Relaxed structures from a DFT study of Cl at the coincidence interface of Rh(111) with O-terminated α-quartz SiO2(0001)

They can include metastable forms and reference structures, such as a clean host or a free molecule. Learned potentials proposed many of the starting structures, and made any amorphous part.

A periodic cell (ClO48Rh91Si20), relaxed in r2SCAN with the first 25 atoms held:
160
Lattice="9.4058 2.3273 0 -6.7184 6.982 0 1.2485 0.1723 25.9086" pbc="T T T"
Si 6.759 2.801 22.11
Si -1.368 5.138 22.058
Si 3.538 5.823 22.062
Si 2.086 1.313 22.208
O 3.373 4.377 22.746
O -1.417 3.805 22.944
O 6.399 4.162 22.872
O -1.533 6.417 23.088
O -4.511 6.906 23.083
O 6.554 1.607 23.213
O 1.36 2.375 23.244
O 3.611 6.901 23.314
Rh -2.983 6.443 24.559
Rh 3.714 4.147 24.734
Rh -0.254 1.803 24.829
Rh 5.121 1.808 24.815
Rh 1.062 4.144 24.845
Rh 6.403 4.155 24.824
Rh -0.327 6.392 24.82
Rh 5.032 6.444 24.834
Rh 1.053 8.769 24.837
Rh 3.719 8.832 24.817
Rh 2.431 1.874 24.937
Rh -1.655 4.065 24.865
Rh 2.333 6.461 24.858
Rh 2.514 0.873 1.046
Rh 3.831 3.203 1.034
Rh 6.525 3.215 1.039
Rh -0.211 5.522 1.03
Rh 5.147 5.53 1.049
Rh 1.16 7.868 1.046
Rh -0.185 0.858 1.105
Rh -1.555 3.205 1.1
Rh 1.165 3.212 1.11
Rh -2.915 5.527 1.054
Rh 2.487 5.525 1.115
Rh -1.539 7.841 1.118
Rh 3.85 7.863 1.057
Rh 7.872 2.407 3.24
Rh -4.225 4.75 3.24
Rh -0.19 2.414 3.265
Rh 2.499 2.413 3.254
Rh 5.191 2.411 3.276
Rh -1.546 4.732 3.273
Rh 1.149 4.749 3.267
Rh 3.842 4.739 3.261
Rh 6.532 4.733 3.263
Rh -5.561 7.067 3.26
Rh -2.868 7.065 3.285
Rh -0.194 7.061 3.253
Rh 2.497 7.063 3.29
Rh 1.162 1.645 5.468
Rh 3.845 1.642 5.463
Rh 6.534 1.644 5.457
Rh -2.874 3.961 5.46
Rh -0.182 3.972 5.451
Rh 2.502 3.971 5.456
Rh 5.18 3.967 5.463
Rh 7.882 3.966 5.454
Rh -4.219 6.3 5.461
Rh -1.526 6.293 5.46
Rh 1.168 6.302 5.463
Rh 3.842 6.308 5.475
Rh 2.504 8.63 5.464
Rh -1.517 3.2 7.645
Rh 6.557 3.204 7.647
Rh -2.868 5.518 7.647
Rh -0.166 5.531 7.631
Rh 5.196 5.532 7.633
Rh -0.175 0.879 7.669
Rh 2.492 0.872 7.66
Rh 1.155 3.203 7.67
Rh 3.852 3.205 7.653
Rh 2.501 5.517 7.702
Rh -1.519 7.849 7.659
Rh 3.843 7.846 7.675
Rh 1.177 7.86 7.653
Rh 2.512 2.402 9.837
Rh 5.212 2.436 9.782
Rh -1.493 4.706 9.84
Rh 6.545 4.731 9.842
Rh -2.885 7.067 9.784
Rh -0.161 7.071 9.796
Rh 5.204 7.08 9.812
Rh -0.16 2.405 9.882
Rh 7.904 2.414 9.892
Rh 1.201 4.724 9.904
Rh 3.836 4.748 9.851
Rh -5.554 7.064 9.885
Rh 2.522 7.063 9.933
Rh 3.946 1.627 11.887
Rh -2.828 3.996 11.937
Rh 5.2 3.987 11.944
Rh -1.518 6.268 11.893
Rh 6.519 1.688 11.978
Rh -0.171 4.047 12.027
Rh 7.878 3.993 12.008
Rh 3.903 6.357 12.031
Rh 2.496 8.639 12.044
Rh -4.202 6.297 12.101
Rh 1.117 6.414 12.066
Rh 2.528 4.081 12.229
Cl 1.805 1.47 12.78
O 5.489 5.98 13.63
O 3.949 3.733 13.739
O 5.102 1.431 13.752
O 1.115 4.106 13.77
O 8.001 4.078 13.954
O 2.687 8.766 13.987
O 0.399 6.621 14.143
O -3.682 6.193 14.297
Rh -1.643 6.525 14.344
Si 4.407 2.571 14.764
Si 8.887 3.057 14.843
Si -3.595 4.654 14.847
Si 1.161 5.358 14.833
O -1.98 4.686 15.328
O 2.633 5.845 15.276
O 0.687 1.578 15.533
O 3.296 1.808 15.648
O 5.534 3.168 15.737
O 8.043 2.466 16.096
O 5.014 6.48 16.142
O 0.432 4.88 16.206
Si 1.951 1.496 16.506
Si 3.517 6.063 16.609
Si -1.064 4.608 16.721
Si 6.606 2.551 16.779
O -4.763 7.032 17.247
O -0.591 8.048 17.188
O -1.264 3.147 17.327
O 3.493 4.696 17.456
O 3.024 7.27 17.56
O 1.876 2.606 17.674
O -1.493 5.732 17.804
O 6.635 3.475 18.097
Si 3.768 8.498 18.314
Si 2.6 3.8 18.466
Si -0.984 7.138 18.461
Si 7.316 4.85 18.577
O 9.302 2.358 19.021
O 6.176 5.888 18.991
O 1.43 4.653 19.163
O -2.173 7.832 19.305
O 0.297 6.952 19.429
O 4.755 7.989 19.48
O 3.588 3.265 19.611
O -1.085 2.289 19.82
Si 1.058 5.782 20.249
Si 5.687 6.875 20.164
Si 9.111 3.295 20.324
Si 4.368 2.078 20.357
O 5.816 2.591 20.819
O 1.179 1.29 20.878
O -2.478 5.268 20.894
O 2.367 6.298 21.032
O 4.904 5.985 21.237
O 0.078 5.187 21.364
O 8.278 2.648 21.545
O 3.573 1.628 21.685

A periodic cell (ClO48Rh91Si20), relaxed in r2SCAN with the first 25 atoms held:
160
Lattice="9.4058 2.3273 0 -6.7184 6.982 0 1.2485 0.1723 25.9086" pbc="T T T"
Si 6.759 2.801 22.11
Si -1.368 5.138 22.058
Si 3.538 5.823 22.062
Si 2.086 1.313 22.208
O 3.373 4.377 22.746
O -1.417 3.805 22.944
O 6.399 4.162 22.872
O -1.533 6.417 23.088
O -4.511 6.906 23.083
O 6.554 1.607 23.213
O 1.36 2.375 23.244
O 3.611 6.901 23.314
Rh -2.983 6.443 24.559
Rh 3.714 4.147 24.734
Rh -0.254 1.803 24.829
Rh 5.121 1.808 24.815
Rh 1.062 4.144 24.845
Rh 6.403 4.155 24.824
Rh -0.327 6.392 24.82
Rh 5.032 6.444 24.834
Rh 1.053 8.769 24.837
Rh 3.719 8.832 24.817
Rh 2.431 1.874 24.937
Rh -1.655 4.065 24.865
Rh 2.333 6.461 24.858
Rh 2.503 0.87 1.045
Rh 3.817 3.203 1.031
Rh 6.517 3.21 1.038
Rh -2.927 5.523 1.049
Rh -0.223 5.52 1.031
Rh 5.137 5.527 1.047
Rh 1.151 7.867 1.045
Rh -0.197 0.854 1.104
Rh -1.567 3.201 1.103
Rh 1.15 3.209 1.11
Rh 2.472 5.521 1.11
Rh -1.551 7.837 1.119
Rh 3.84 7.857 1.06
Rh 7.848 2.399 3.244
Rh -4.248 4.747 3.24
Rh -0.212 2.408 3.264
Rh 2.478 2.405 3.253
Rh 5.167 2.404 3.266
Rh -1.569 4.727 3.273
Rh 1.126 4.741 3.266
Rh 3.819 4.73 3.251
Rh 6.507 4.726 3.263
Rh -5.586 7.06 3.256
Rh -2.888 7.062 3.284
Rh -0.22 7.054 3.258
Rh 2.471 7.055 3.285
Rh 5.153 3.96 5.444
Rh 1.129 1.637 5.461
Rh 3.81 1.638 5.471
Rh 6.506 1.632 5.467
Rh -2.916 3.951 5.454
Rh -0.218 3.963 5.452
Rh 2.466 3.963 5.453
Rh 7.846 3.959 5.454
Rh -4.253 6.288 5.458
Rh -1.565 6.279 5.471
Rh 1.133 6.294 5.456
Rh 3.811 6.287 5.465
Rh 2.473 8.618 5.457
Rh -1.554 3.182 7.65
Rh 3.795 3.185 7.636
Rh 6.489 3.194 7.65
Rh -2.899 5.505 7.64
Rh -0.201 5.521 7.631
Rh 5.146 5.52 7.642
Rh -0.224 0.866 7.652
Rh 2.453 0.858 7.665
Rh 1.116 3.192 7.667
Rh 2.463 5.507 7.691
Rh -1.57 7.845 7.654
Rh 3.805 7.837 7.673
Rh 1.124 7.853 7.65
Rh 5.12 2.432 9.793
Rh -1.54 4.7 9.828
Rh 6.459 4.721 9.836
Rh 3.779 4.753 9.837
Rh -5.583 7.034 9.836
Rh -2.922 7.04 9.793
Rh -0.23 7.064 9.801
Rh 5.146 7.05 9.838
Rh -0.228 2.398 9.855
Rh 2.441 2.405 9.904
Rh 7.807 2.412 9.871
Rh 1.156 4.75 9.893
Rh 2.449 7.082 9.857
Rh 3.789 1.562 11.912
Rh -2.872 3.95 11.908
Rh -1.575 6.242 11.896
Rh 1.14 1.564 12.035
Rh 6.427 1.701 11.976
Rh -0.194 3.988 12.023
Rh 5.119 4.008 11.957
Rh 7.792 4.002 12.021
Rh 2.415 8.728 12.017
Rh -4.212 6.215 12.08
Rh 1.014 6.409 12.074
Rh 2.42 3.912 12.253
Cl 3.323 6.717 12.75
O 4.997 1.412 13.697
O 9.872 2.605 13.716
O 3.913 3.742 13.724
O 5.8 5.846 13.69
O 1.093 4.107 13.832
O 7.936 4.334 13.975
O -3.687 6.137 14.243
O 0.383 6.631 14.176
Rh -1.667 6.532 14.35
Si 4.373 2.566 14.737
Si 8.949 3.412 14.804
Si -3.521 4.605 14.839
Si 1.145 5.368 14.881
O 2.62 5.822 15.337
O -1.95 4.769 15.419
O 3.239 1.846 15.625
O 0.618 1.891 15.704
O 5.557 3.093 15.677
O 8.116 2.458 15.839
O 5.027 6.475 16.115
O 0.447 4.947 16.282
Si 1.937 1.597 16.566
Si 6.722 2.529 16.65
Si 3.548 6.064 16.626
Si -1.043 4.694 16.803
O -4.833 7.084 17.193
O -0.413 8.034 17.155
O -1.217 3.233 17.4
O 3.563 4.713 17.501
O 3.043 7.28 17.557
O 1.983 2.618 17.803
O -1.488 5.819 17.874
O 6.766 3.477 17.953
Si 3.781 8.516 18.297
Si 2.637 3.883 18.534
Si -0.943 7.239 18.464
Si 7.337 4.845 18.57
O 9.311 2.339 19.035
O 6.154 5.828 19.001
O 1.43 4.764 19.128
O 4.556 1.027 19.196
O 4.818 8.006 19.418
O 0.267 7.04 19.517
O 3.573 3.409 19.748
O 8.303 4.585 19.835
Si 5.698 6.871 20.143
Si 9.11 3.275 20.337
Si 1.045 5.837 20.27
Si 4.362 2.151 20.362
O 5.825 2.621 20.813
O 1.175 1.285 20.882
O -2.462 5.26 20.873
O 2.362 6.324 21.053
O 4.894 6.019 21.23
O 0.082 5.182 21.366
O 8.281 2.627 21.558
O 3.575 1.606 21.66

A periodic cell (ClO48Rh91Si20), relaxed in r2SCAN with the first 25 atoms held:
160
Lattice="9.4058 2.3273 0 -6.7184 6.982 0 1.2485 0.1723 25.9086" pbc="T T T"
Si 6.759 2.801 22.11
Si -1.368 5.138 22.058
Si 3.538 5.823 22.062
Si 2.086 1.313 22.208
O 3.373 4.377 22.746
O -1.417 3.805 22.944
O 6.399 4.162 22.872
O -1.533 6.417 23.088
O -4.511 6.906 23.083
O 6.554 1.607 23.213
O 1.36 2.375 23.244
O 3.611 6.901 23.314
Rh -2.983 6.443 24.559
Rh 3.714 4.147 24.734
Rh -0.254 1.803 24.829
Rh 5.121 1.808 24.815
Rh 1.062 4.144 24.845
Rh 6.403 4.155 24.824
Rh -0.327 6.392 24.82
Rh 5.032 6.444 24.834
Rh 1.053 8.769 24.837
Rh 3.719 8.832 24.817
Rh 2.431 1.874 24.937
Rh -1.655 4.065 24.865
Rh 2.333 6.461 24.858
Rh 2.504 0.875 1.048
Rh 3.822 3.205 1.037
Rh 6.517 3.213 1.036
Rh -2.927 5.53 1.049
Rh -0.22 5.52 1.032
Rh 5.138 5.531 1.046
Rh 1.15 7.868 1.048
Rh -0.198 0.859 1.108
Rh -1.566 3.207 1.108
Rh 1.154 3.212 1.112
Rh 2.475 5.524 1.113
Rh -1.549 7.841 1.118
Rh 3.838 7.863 1.061
Rh 7.849 2.408 3.244
Rh -4.246 4.754 3.235
Rh -0.212 2.415 3.275
Rh 2.479 2.412 3.258
Rh 5.169 2.41 3.278
Rh -1.568 4.735 3.279
Rh 1.129 4.747 3.276
Rh 3.821 4.737 3.255
Rh 6.511 4.737 3.262
Rh -5.584 7.066 3.26
Rh -2.889 7.067 3.287
Rh -0.214 7.061 3.256
Rh 2.474 7.063 3.29
Rh 1.133 1.644 5.461
Rh 3.819 1.645 5.477
Rh 6.502 1.643 5.465
Rh -2.911 3.979 5.456
Rh -0.204 3.973 5.467
Rh 2.479 3.971 5.46
Rh 5.158 3.971 5.454
Rh 7.841 3.962 5.465
Rh -4.248 6.302 5.464
Rh -1.552 6.297 5.462
Rh 1.139 6.306 5.47
Rh 3.813 6.298 5.465
Rh 2.474 8.625 5.467
Rh -1.559 3.204 7.631
Rh -0.203 5.54 7.644
Rh 5.16 5.53 7.626
Rh -0.214 0.874 7.651
Rh 2.466 0.872 7.666
Rh 1.112 3.21 7.661
Rh 3.809 3.199 7.677
Rh 6.506 3.2 7.661
Rh -2.9 5.514 7.652
Rh 2.471 5.522 7.705
Rh -1.563 7.856 7.682
Rh 1.134 7.86 7.666
Rh 3.81 7.855 7.677
Rh -0.268 2.412 9.808
Rh 2.456 2.426 9.819
Rh -1.55 4.717 9.844
Rh 6.477 4.722 9.838
Rh -2.906 7.076 9.826
Rh -0.225 7.084 9.831
Rh 5.155 7.079 9.811
Rh 5.124 2.411 9.872
Rh 7.817 2.393 9.9
Rh 3.788 4.732 9.868
Rh 1.147 4.756 9.901
Rh -5.591 7.065 9.866
Rh 2.473 7.07 9.929
Rh 0.974 1.719 11.923
Rh -2.872 3.982 11.938
Rh 5.159 3.969 11.947
Rh -1.538 6.262 11.921
Rh 6.41 1.672 12.026
Rh -0.21 4.005 12.027
Rh 7.8 3.988 12.016
Rh 3.869 6.366 12.021
Rh 2.454 8.638 12.045
Rh -4.199 6.259 12.09
Rh 1.088 6.402 12.072
Rh 2.487 4.107 12.197
Cl 3.044 1.423 12.645
O 4.079 3.675 13.685
O 5.502 5.992 13.652
O 1.208 4.023 13.802
O 5.493 1.452 13.896
O 8.098 4.13 13.953
O 2.721 8.771 13.98
O 0.506 6.538 14.12
O -3.601 6.201 14.323
Rh -1.524 6.531 14.356
Si 4.603 2.567 14.748
Si 8.989 3.096 14.826
Si 1.265 5.286 14.84
Si -3.529 4.663 14.859
O -1.905 4.672 15.309
O 2.733 5.784 15.285
O 0.881 1.569 15.397
O 3.486 1.794 15.643
O 5.627 3.276 15.773
O 8.16 2.59 16.126
O 0.503 4.872 16.212
O 5.092 6.506 16.169
Si 2.096 1.519 16.444
Si 3.589 6.097 16.621
Si -1.002 4.627 16.712
Si 6.705 2.626 16.79
O -0.48 8.108 17.177
O -4.695 7.094 17.255
O -1.202 3.183 17.356
O 3.569 4.787 17.549
O 3.059 7.35 17.49
O 1.967 2.676 17.564
O -1.44 5.792 17.746
O 6.701 3.512 18.134
Si 3.799 8.555 18.287
Si -0.927 7.186 18.426
Si 2.633 3.832 18.457
Si 7.362 4.898 18.601
O 9.325 2.404 18.998
O 6.215 5.934 18.994
O 1.427 4.645 19.147
O -2.134 7.861 19.262
O 0.327 6.964 19.422
O 4.753 8.006 19.466
O 3.568 3.257 19.625
O -1.055 2.331 19.855
Si 1.06 5.775 20.238
Si 5.683 6.9 20.163
Si 4.372 2.074 20.348
Si 9.116 3.309 20.323
O 5.81 2.597 20.825
O 1.183 1.286 20.882
O -2.495 5.294 20.914
O 2.363 6.284 21.035
O 4.896 5.996 21.224
O 0.067 5.183 21.345
O 8.273 2.646 21.529
O 3.576 1.605 21.672

A periodic cell (ClO48Rh92Si20), relaxed in r2SCAN with the first 25 atoms held:
161
Lattice="9.4058 2.3273 0 -6.7184 6.982 0 1.2485 0.1723 25.9086" pbc="T T T"
Si 6.759 2.801 22.11
Si -1.368 5.138 22.058
Si 3.538 5.823 22.062
Si 2.086 1.313 22.208
O 3.373 4.377 22.746
O -1.417 3.805 22.944
O 6.399 4.162 22.872
O -1.533 6.417 23.088
O -4.511 6.906 23.083
O 6.554 1.607 23.213
O 1.36 2.375 23.244
O 3.611 6.901 23.314
Rh -2.983 6.443 24.559
Rh 3.714 4.147 24.734
Rh -0.254 1.803 24.829
Rh 5.121 1.808 24.815
Rh 1.062 4.144 24.845
Rh 6.403 4.155 24.824
Rh -0.327 6.392 24.82
Rh 5.032 6.444 24.834
Rh 1.053 8.769 24.837
Rh 3.719 8.832 24.817
Rh 2.431 1.874 24.937
Rh -1.655 4.065 24.865
Rh 2.333 6.461 24.858
Rh 2.504 0.876 1.044
Rh 3.819 3.206 1.031
Rh 6.516 3.217 1.029
Rh -2.927 5.533 1.046
Rh -0.221 5.524 1.027
Rh 5.136 5.533 1.04
Rh 1.15 7.871 1.043
Rh -0.197 0.861 1.103
Rh -1.565 3.209 1.095
Rh 1.154 3.214 1.108
Rh 2.473 5.527 1.107
Rh -1.549 7.843 1.111
Rh 3.837 7.866 1.053
Rh 2.478 2.418 3.248
Rh 7.849 2.414 3.232
Rh 3.819 4.741 3.243
Rh 6.509 4.742 3.237
Rh -4.248 4.758 3.226
Rh -0.212 2.423 3.262
Rh 5.17 2.416 3.263
Rh -1.57 4.743 3.26
Rh 1.127 4.756 3.267
Rh -5.586 7.071 3.252
Rh -2.889 7.072 3.278
Rh -0.215 7.067 3.25
Rh 2.472 7.068 3.282
Rh 1.127 1.656 5.446
Rh 6.506 1.655 5.449
Rh -2.913 3.977 5.429
Rh -0.217 3.989 5.444
Rh 2.473 3.979 5.448
Rh 5.16 3.976 5.43
Rh 7.846 3.981 5.436
Rh -4.252 6.303 5.445
Rh 3.81 6.302 5.448
Rh 3.819 1.653 5.452
Rh -1.555 6.306 5.457
Rh 1.136 6.312 5.463
Rh 2.468 8.635 5.456
Rh -0.233 0.893 7.636
Rh 2.46 0.882 7.613
Rh -1.572 3.226 7.61
Rh 1.11 3.225 7.644
Rh 3.813 3.22 7.639
Rh 6.511 3.218 7.633
Rh -2.898 5.528 7.64
Rh -0.207 5.545 7.643
Rh 5.159 5.531 7.595
Rh 3.805 7.855 7.645
Rh 2.469 5.536 7.691
Rh -1.551 7.867 7.655
Rh 1.131 7.87 7.662
Rh -0.271 2.438 9.811
Rh 5.149 2.443 9.805
Rh 2.453 2.452 9.758
Rh 6.481 4.751 9.847
Rh -5.638 7.083 9.765
Rh -2.902 7.084 9.763
Rh -0.222 7.088 9.835
Rh 5.151 7.081 9.781
Rh 7.805 2.421 9.902
Rh -1.549 4.738 9.86
Rh 1.144 4.77 9.895
Rh 3.785 4.768 9.854
Rh 2.454 7.093 9.914
Rh 1.062 1.703 11.836
Rh 3.804 1.667 11.849
Rh -4.261 6.29 11.853
Rh -2.901 4.008 11.956
Rh -0.203 4.012 12.034
Rh 5.155 3.994 11.957
Rh 7.824 4.016 12.04
Rh -1.574 6.295 11.992
Rh 3.85 6.378 12.018
Rh 6.418 1.686 12.064
Rh 1.085 6.401 12.055
Rh 2.443 8.665 12.054
Rh 2.464 4.083 12.17
Cl 2.335 0.891 13.488
O 4.061 3.639 13.684
O 5.509 6.341 13.703
O 1.242 4.011 13.815
O 5.416 1.427 14.017
O 8.026 4.119 13.99
O 2.658 8.789 14.005
O 0.59 6.522 14.095
Rh -1.421 6.478 14.485
Si 4.553 2.589 14.829
Si 1.353 5.281 14.844
Si 8.912 3.094 14.879
Si -3.392 4.711 15.069
O -3.314 6.32 15.094
O -1.725 4.52 15.318
O 2.831 5.771 15.272
O 0.751 1.581 15.564
O 3.372 1.981 15.759
O 5.587 3.327 15.818
O 8.082 2.53 16.147
O 0.629 4.883 16.25
O 5.202 6.355 16.274
Si 2.015 1.556 16.563
Si 3.656 6.045 16.643
Si -0.872 4.586 16.749
Si 6.647 2.642 16.83
O -0.575 8.136 17.207
O -1.096 3.163 17.435
O -4.714 7.124 17.352
O 3.111 7.322 17.473
O 3.548 4.739 17.569
O 1.864 2.672 17.714
O -1.367 5.759 17.756
O 6.702 3.533 18.164
Si 3.785 8.529 18.323
Si -0.947 7.177 18.448
Si 2.611 3.835 18.519
Si 7.397 4.9 18.636
O 9.285 2.345 19.035
O 6.256 5.95 19.007
O 1.434 4.693 19.193
O -2.161 7.824 19.302
O 0.322 7.006 19.439
O 4.727 7.977 19.507
O 3.569 3.256 19.666
O -1.056 2.304 19.91
Si 5.686 6.886 20.179
Si 9.116 3.276 20.347
Si 1.058 5.827 20.264
Si 4.371 2.061 20.368
O 5.82 2.58 20.822
O 1.193 1.26 20.878
O -2.503 5.296 20.93
O 2.363 6.329 21.059
O 4.901 5.962 21.225
O 0.07 5.214 21.361
O 8.284 2.628 21.568
O 3.583 1.61 21.702

A periodic cell (ClO48Rh91Si20), relaxed in r2SCAN with the first 25 atoms held:
160
Lattice="9.4058 2.3273 0 -6.7184 6.982 0 1.2485 0.1723 25.9086" pbc="T T T"
Si 6.759 2.801 22.11
Si -1.368 5.138 22.058
Si 3.538 5.823 22.062
Si 2.086 1.313 22.208
O 3.373 4.377 22.746
O -1.417 3.805 22.944
O 6.399 4.162 22.872
O -1.533 6.417 23.088
O -4.511 6.906 23.083
O 6.554 1.607 23.213
O 1.36 2.375 23.244
O 3.611 6.901 23.314
Rh -2.983 6.443 24.559
Rh 3.714 4.147 24.734
Rh -0.254 1.803 24.829
Rh 5.121 1.808 24.815
Rh 1.062 4.144 24.845
Rh 6.403 4.155 24.824
Rh -0.327 6.392 24.82
Rh 5.032 6.444 24.834
Rh 1.053 8.769 24.837
Rh 3.719 8.832 24.817
Rh 2.431 1.874 24.937
Rh -1.655 4.065 24.865
Rh 2.333 6.461 24.858
Rh 2.51 0.868 1.045
Rh 3.829 3.2 1.033
Rh 6.524 3.209 1.039
Rh -0.217 5.516 1.029
Rh 5.146 5.525 1.047
Rh 1.157 7.864 1.047
Rh -0.188 0.85 1.103
Rh -1.558 3.199 1.107
Rh 1.159 3.203 1.115
Rh -2.919 5.522 1.052
Rh 2.48 5.517 1.114
Rh -1.543 7.835 1.118
Rh 3.847 7.855 1.062
Rh 7.864 2.395 3.241
Rh -4.234 4.74 3.239
Rh -0.196 2.404 3.272
Rh 2.494 2.403 3.257
Rh 5.185 2.397 3.273
Rh -1.551 4.721 3.278
Rh 1.145 4.734 3.272
Rh 3.833 4.724 3.251
Rh 6.522 4.721 3.267
Rh -0.199 7.048 3.255
Rh -5.57 7.057 3.261
Rh -2.874 7.054 3.286
Rh 2.489 7.051 3.29
Rh 1.142 1.623 5.473
Rh 3.83 1.623 5.468
Rh 6.521 1.629 5.463
Rh -2.893 3.947 5.457
Rh 2.498 3.948 5.468
Rh 7.869 3.95 5.452
Rh -0.197 3.964 5.464
Rh 5.18 3.951 5.454
Rh -4.229 6.28 5.465
Rh -1.54 6.279 5.46
Rh 1.159 6.288 5.464
Rh 3.835 6.28 5.467
Rh 2.495 8.608 5.461
Rh 3.825 3.189 7.647
Rh -0.184 5.509 7.624
Rh 5.179 5.506 7.637
Rh -0.187 0.857 7.654
Rh 2.488 0.857 7.665
Rh -1.532 3.17 7.66
Rh 1.141 3.194 7.659
Rh 6.529 3.171 7.669
Rh -2.876 5.493 7.651
Rh 2.486 5.495 7.695
Rh -1.533 7.835 7.663
Rh 1.16 7.832 7.654
Rh 3.829 7.825 7.686
Rh 5.183 2.391 9.828
Rh 7.878 2.389 9.826
Rh -1.513 4.683 9.841
Rh 6.505 4.677 9.849
Rh -5.551 7.038 9.849
Rh -2.881 7.045 9.791
Rh 5.183 7.046 9.81
Rh -0.191 7.069 9.814
Rh -0.181 2.395 9.85
Rh 2.477 2.394 9.891
Rh 1.183 4.735 9.906
Rh 3.813 4.709 9.864
Rh 2.486 7.053 9.957
Rh 3.85 1.571 11.9
Rh -2.852 3.972 11.932
Rh -1.566 6.251 11.874
Rh 1.187 1.566 12.025
Rh 5.175 3.905 11.979
Rh -0.16 4.001 12.021
Rh 7.893 4.107 12.043
Rh 3.898 6.292 12.027
Rh 1.042 6.432 12.034
Rh -4.189 6.266 12.07
Rh 2.594 8.579 12.092
Rh 2.482 4 12.231
Cl 7.073 2.029 12.739
O 5.46 5.934 13.631
O 0.499 0.345 13.73
O 4.678 1.33 13.737
O 3.876 3.73 13.772
O 1.139 4.09 13.798
O 8.033 4.522 14.016
O 0.303 6.574 14.105
O -3.759 6.142 14.275
Rh -1.754 6.477 14.316
Si 4.287 2.535 14.785
Si 8.979 3.498 14.813
Si 1.129 5.373 14.821
Si 5.779 6.935 14.851
O 2.582 5.943 15.252
O -2.027 4.683 15.378
O 5.576 3.032 15.603
O 0.641 1.938 15.748
O 3.241 1.892 15.822
O 8.139 2.519 15.822
O 4.973 6.446 16.146
O 0.417 4.933 16.211
Si 6.734 2.537 16.614
Si 3.469 6.047 16.599
Si 1.901 1.58 16.665
Si -1.074 4.688 16.748
O -0.353 8.041 17.148
O -4.897 7.035 17.201
O -1.208 3.253 17.413
O 3.415 4.636 17.376
O 3 7.217 17.605
O -1.508 5.849 17.788
O 6.734 3.507 17.905
O 1.893 2.536 17.957
Si 3.738 8.47 18.321
Si -0.94 7.243 18.427
Si 2.596 3.854 18.539
Si 7.327 4.849 18.557
O 6.143 5.83 18.995
O 9.275 2.303 19.057
O 1.422 4.765 19.143
O 4.562 1.045 19.158
O 4.796 7.992 19.437
O 0.239 7.019 19.511
O 3.621 3.447 19.707
O 8.281 4.563 19.826
Si 5.696 6.864 20.148
Si 4.368 2.163 20.334
Si 9.099 3.266 20.343
Si 1.039 5.842 20.277
O 5.831 2.613 20.809
O 1.162 1.28 20.888
O -2.456 5.255 20.866
O 2.363 6.331 21.052
O 4.901 6.011 21.24
O 0.089 5.187 21.384
O 3.562 1.618 21.624
O 8.283 2.626 21.575
